Sc2Ti6AsP3 (Amm2)

Sc2Ti6AsP3 was modelled from ScTi3As2 (I4mm; itself a constructed crystal) by replacing 75% of the As by P in an ordered pattern.

Method
VASP relaxed the cell in r2SCAN, with PBE PAW potentials (P, Sc_sv, Ti_sv, As), a 450 eV cutoff, Gaussian smearing of 0.1 eV. A copy was also relaxed with PBEsol (VASP) and the machine-learned potential PET-OMAD-S.

Computing times, on virtual CPUs of a shared Intel Xeon server
Method | k-points | One run
r2SCAN (VASP) | 7×7×7 | 3 min on 8 CPUs
PBEsol (VASP) | 7×7×7 | 2 min on 6 CPUs
PET-OMAD-S | n/a | under 1 s on 1 CPU
One run is the wall time to compute the 12-atom cell from scratch, at fixed geometry with those k-points, plus any analysis of its bands, orbitals and charges, which differs between methods.

The formation energy's elemental references include orthorhombic P. The density of states is a broadened average over interpolated bands, and can be 20% or more from the value at the Fermi level itself.

Structure
data_Sc2Ti6AsP3
_symmetry_space_group_name_H-M 'Amm2'
_symmetry_Int_Tables_number 38
_cell_length_a 5.204
_cell_length_b 5.204
_cell_length_c 14.159
_cell_angle_alpha 90
_cell_angle_beta 90
_cell_angle_gamma 90
loop_
_atom_site_label
_atom_site_fract_x
_atom_site_fract_y
_atom_site_fract_z
Sc1 0 0 0.0019
Sc2 0.5 0 0.5023
Ti1 0.5 0 0.1473
Ti2 0 0 0.6445
Ti3 0.2484 0.2485 0.3163
P1 0 0 0.4528
As1 0.5 0 0.9549
P2 0 0 0.1868
P3 0.5 0 0.6877

Properties
Property | Method and value
Formation energy (eV/atom) | r2SCAN gives −1.128, PBEsol gives −1.112, PET-OMAD-S gives −1.115
Volume per atom (Å³) | r2SCAN gives 15.98, PBEsol gives 15.45, PET-OMAD-S gives 15.46
Bulk modulus (GPa) | PET-OMAD-S gives 129
Density of states within 0.4 eV of E_F (states/eV per atom) | r2SCAN gives 0.75, PBEsol gives 0.76

It has no band gap in r2SCAN, and the states at the Fermi level are mainly Ti d.

Stability
At 0 K, PET-OMAD-S finds no imaginary vibration in a supercell of 48 atoms.